Relaxed structures: Tl2SeBr6

In Tl2SeBr6, a fraction x of the Tl atoms was replaced by In. Every composition used one cell of 9 atoms with 2 of these sites, and the atoms and the lattice relaxed.

Tl2SeBr6 (I4/m), relaxed in PBEsol (our DFT code):
{"group": "I4/m", "cell": {"a": 7.094, "c": 10.672}, "sites": [["Br", "4e", 0, 0, 0.2413], ["Br", "8h", 0.2055, 0.7103, 0.5], ["Se", "2a", 0, 0, 0], ["Tl", "4d", 0, 0.5, 0.25]]}

Tl2SeBr6 (I4/m), relaxed in LDA (VASP):
{"group": "I4/m", "cell": {"a": 6.914, "c": 10.525}, "sites": [["Br", "4e", 0, 0, 0.2437], ["Br", "8h", 0.1979, 0.7127, 0.5], ["Se", "2a", 0, 0, 0], ["Tl", "4d", 0, 0.5, 0.25]]}

TlInSeBr6 (I-4), relaxed in PBEsol (our DFT code):
{"group": "I-4", "cell": {"a": 7.075, "c": 10.645}, "sites": [["Br", "4e", 0, 0, 0.2419], ["Br", "8g", 0.2045, 0.7104, 0.4994], ["In", "2c", 0, 0.5, 0.25], ["Se", "2a", 0, 0, 0], ["Tl", "2d", 0, 0.5, 0.75]]}

TlInSeBr6 (I-4), relaxed in LDA (VASP):
{"group": "I-4", "cell": {"a": 6.905, "c": 10.494}, "sites": [["Br", "4e", 0, 0, 0.2445], ["Br", "8g", 0.1974, 0.7127, 0.4994], ["In", "2c", 0, 0.5, 0.25], ["Se", "2a", 0, 0, 0], ["Tl", "2d", 0, 0.5, 0.75]]}

In2SeBr6 (I4/m), unstable to distortion according to a learned potential, relaxed in PBEsol (our DFT code):
{"group": "I4/m", "cell": {"a": 7.056, "c": 10.614}, "sites": [["Br", "4e", 0, 0, 0.2427], ["Br", "8h", 0.2036, 0.7106, 0.5], ["In", "4d", 0, 0.5, 0.25], ["Se", "2a", 0, 0, 0]]}

In2SeBr6 (I4/m), unstable to distortion according to a learned potential, relaxed in r2SCAN (our DFT code):
{"group": "I4/m", "cell": {"a": 7.258, "c": 10.755}, "sites": [["Br", "4e", 0, 0, 0.241], ["Br", "8h", 0.2091, 0.2882, 0], ["In", "4d", 0, 0.5, 0.25], ["Se", "2a", 0, 0, 0]]}

In2SeBr6 (I4/m), unstable to distortion according to a learned potential, relaxed in LDA (VASP):
{"group": "I4/m", "cell": {"a": 6.894, "c": 10.47}, "sites": [["Br", "4e", 0, 0, 0.2452], ["Br", "8h", 0.1968, 0.7127, 0.5], ["In", "4d", 0, 0.5, 0.25], ["Se", "2a", 0, 0, 0]]}
